Relaxed surfaces of SiF4 (I-43m)

Miller indices refer to the conventional cell with roughly a = 5.3 Å. A slab's termination, or an adsorbate's site, needn't be the most stable one. Unless it was free, the lattice is the bulk crystal's, which may come from another functional.

A (110) slab (16 F and 4 Si atoms), relaxed in r2SCAN+rVV10:
20
Lattice="4.54 0 0 -1.5133 4.2803 0 0 0 27.3903" pbc="T T F"
F 2.512 3.553 6.834
F 1.558 0.011 8.109
F -0.509 1.473 8.109
Si 3.022 4.274 8.116
F 2.505 3.543 9.394
F 0.991 1.402 10.565
Si 1.511 2.137 11.84
F 3.073 2.138 11.84
F 0.991 3.61 11.84
F 0.991 1.401 13.115
F 2.504 3.541 14.275
F 4.018 1.469 15.55
F 0.046 4.278 15.55
Si 3.025 4.277 15.55
F 2.504 3.542 16.825
F 0.992 1.403 17.996
Si 1.509 2.134 19.275
F 3.072 2.151 19.281
F 1.004 3.613 19.281
F 0.999 1.413 20.557

A (211) slab (24 F and 6 Si atoms), relaxed in r2SCAN+rVV10 with the first 13 atoms held:
30
Lattice="4.54 0 0 0 7.4138 0 0 0 26.6289" pbc="T T F"
F 2.506 2.432 11.14
F 2.506 4.982 11.14
F 0.993 0 11.208
F 0.048 3.707 11.876
Si 3.027 3.707 11.876
F 4.02 1.275 13.28
F 2.506 3.707 13.348
F 4.02 6.139 13.28
Si 0 0 14.017
F 1.561 0 14.017
F 0.993 2.432 15.421
F 0.993 4.982 15.421
F 4.02 0 15.489
F 3.913 2.43 6.85
F 3.913 4.984 6.85
F 1.454 3.707 7.548
Si 4.43 3.707 7.579
F 1.008 1.271 8.988
F 1.008 6.143 8.988
F 3.945 3.707 9.065
Si 1.516 0 9.738
F 3.079 0 9.725
F 3.072 3.707 16.148
Si 1.51 3.707 16.161
F 2.614 1.285 17.587
F 0.993 3.707 17.632
F 2.614 6.129 17.587
F 0.155 0 18.289
Si 3.131 0 18.305
F 2.656 0 19.788

A (321) slab (32 F and 8 Si atoms), relaxed in r2SCAN+rVV10 with the first 15 atoms held:
40
Lattice="4.54 0 0 -1.5133 11.3247 0 0 0 25.9367" pbc="T T F"
F 2.506 0.505 11.063
F 2.506 3.009 11.545
F 0.048 1.618 12.027
Si 3.027 1.618 12.027
F 0.993 5.384 12.071
F 2.506 7.785 12.464
F 2.506 10.289 12.946
F 0.048 8.898 13.428
Si 3.027 8.898 13.428
F 2.506 1.34 13.472
F 4.02 3.741 13.865
F -0.52 6.244 14.347
Si 0 4.853 14.829
F 1.561 4.853 14.829
F 2.506 8.62 14.873
F 3.908 1.327 6.842
F 3.914 3.831 7.336
Si -0.112 2.436 7.804
F 1.451 2.438 7.772
F -0.534 8.593 8.239
F -0.538 11.095 8.72
Si -0.025 9.702 9.207
F 1.538 9.718 9.192
F 3.942 2.153 9.263
F 1.017 4.551 9.652
F 1.023 7.047 10.129
Si 1.524 5.656 10.63
F 3.086 5.657 10.622
F -0.533 9.426 10.658
F -0.483 11.004 15.29
F 1.024 2.194 15.773
Si 1.542 0.8 16.249
F 3.105 0.827 16.242
F -0.521 4.583 16.273
F 1.121 6.962 16.693
F 1.13 9.483 17.193
Si 1.644 8.08 17.645
F 3.208 8.081 17.624
F 1.043 0.531 17.7
F 1.172 7.794 19.101

A (310) slab (28 F and 7 Si atoms), relaxed in r2SCAN+rVV10:
35
Lattice="5.2423 0 0 -2.6212 8.2888 0 0 0 25.9471" pbc="T T F"
F 4.282 3.012 6.836
F 0.806 4.704 7.512
Si -0.009 3.462 7.986
F 0.969 2.297 8.341
F -0.897 7.692 8.44
F 3.582 1.069 8.955
F -0.865 3.848 9.236
Si 0.003 8.284 9.566
F 1.753 4.365 10.193
F 0.876 7.141 10.18
F 1.737 0.645 10.674
F -1.732 6.123 10.766
Si 2.621 4.974 11.339
F 4.346 1.132 11.808
F 3.527 3.859 11.949
F 1.683 5.55 12.446
F 0.907 2.817 12.454
Si 0 1.658 12.974
F 0.907 0.498 13.493
F -0.938 6.054 13.501
F 0.906 7.745 13.998
F 4.346 2.184 14.139
Si 0 6.63 14.608
F 0.889 5.482 15.181
F 1.737 2.67 15.273
F 3.497 4.463 15.767
F -0.869 7.239 15.754
Si 2.624 3.321 16.381
F 1.756 7.756 16.712
F 3.582 2.247 16.992
F 1.724 3.912 17.507
F 0.969 1.018 17.606
Si 2.612 8.142 17.961
F -1.815 6.9 18.435
F 4.282 0.303 19.111

A (100) slab (24 F and 6 Si atoms), relaxed in r2SCAN+rVV10:
30
Lattice="5.2423 0 0 0 5.2423 0 0 0 28.6287" pbc="T T F"
F 4.344 0.898 6.807
F 0.898 4.344 6.807
Si 0 0 7.712
F 0.907 0.907 8.604
F 4.335 4.335 8.604
F 3.524 1.718 9.475
F 1.718 3.524 9.475
Si 2.621 2.621 10.374
F 1.718 1.718 11.273
F 3.524 3.524 11.273
F 4.341 0.902 12.102
F 0.902 4.341 12.102
Si 0 0 13.003
F 0.902 0.902 13.904
F 4.341 4.341 13.904
F 3.523 1.719 14.725
F 1.719 3.523 14.725
Si 2.621 2.621 15.626
F 1.72 1.72 16.527
F 3.523 3.523 16.527
F 4.339 0.903 17.356
F 0.903 4.339 17.356
Si 0 0 18.255
F 0.903 0.903 19.153
F 4.339 4.339 19.153
F 3.528 1.714 20.024
F 1.714 3.528 20.024
Si 2.621 2.621 20.917
F 1.723 1.723 21.821
F 3.519 3.519 21.821

A (411) slab (36 F and 9 Si atoms), relaxed in r2SCAN+rVV10 with the first 20 atoms held:
45
Lattice="7.4138 0 0 -3.7069 7.8635 0 0 0 25.7297" pbc="T T F"
F 2.432 4.669 10.567
F 4.982 4.669 10.567
F 3.707 7.235 10.606
Si 3.707 4.369 11.417
F 0 1.775 11.456
F 2.432 0.3 11.803
F 4.982 0.3 11.803
F 3.707 2.866 11.842
Si 3.707 0 12.652
F 3.707 5.27 12.692
F -1.275 3.795 13.038
F 1.275 3.795 13.038
F 0 6.361 13.077
F 3.707 0.901 13.927
Si 0 3.495 13.888
F 0 1.992 14.313
F -2.432 7.29 14.274
F 2.432 7.29 14.274
Si 3.707 6.99 15.124
F 0 4.396 15.163
F 2.437 2.28 6.865
F 4.976 2.28 6.865
Si 3.707 1.888 7.68
F 3.707 0.347 7.94
F -1.274 5.522 8.02
F 1.274 5.522 8.02
Si 0 5.25 8.875
F 3.707 2.663 9.036
F 1.27 1.152 9.319
F 6.144 1.152 9.319
F 0 3.749 9.32
F 0 6.174 10.135
Si 0 0.874 10.183
F 3.707 5.48 15.53
F 2.423 2.893 15.578
F 4.991 2.893 15.578
F 0 0.018 16.401
Si 3.707 2.614 16.421
F -1.281 6.338 16.798
F 1.281 6.338 16.798
F 3.707 1.116 16.867
Si 0 6.006 17.628
F 3.707 3.515 17.693
F 0 4.494 18.009
F 0 6.853 18.936

A (111) slab (28 F and 7 Si atoms), relaxed in r2SCAN+rVV10 with the first 15 atoms held:
35
Lattice="7.4138 0 0 3.7069 6.4205 0 0 0 24.8818" pbc="T T F"
Si 0 0 10.407
F 7.414 4.28 10.455
F 2.432 1.404 11.4
F 4.982 1.404 11.4
F 3.707 3.612 11.4
Si 3.707 2.14 11.92
F 0 0 11.968
F 6.139 3.544 12.913
F 8.689 3.544 12.913
F 7.414 5.752 12.913
Si 7.414 4.28 13.434
F 3.707 2.14 13.482
F 7.414 1.472 14.427
F 4.982 5.684 14.427
F 9.846 5.684 14.427
F 2.435 1.406 6.836
F 4.979 1.406 6.836
F 3.707 3.609 6.836
Si 3.707 2.14 7.361
F 6.144 3.547 8.362
F 8.684 3.547 8.362
F 7.414 5.747 8.362
F 3.707 2.14 8.927
Si 7.414 4.28 8.894
F 7.414 1.466 9.871
F 4.976 5.688 9.871
F 9.851 5.688 9.871
Si 0 0 14.951
F 7.414 4.28 14.994
F 2.43 1.403 15.95
F 4.984 1.403 15.95
F 3.707 3.615 15.95
F 0 0 16.509
Si 3.707 2.14 16.458
F 3.707 2.14 18.016
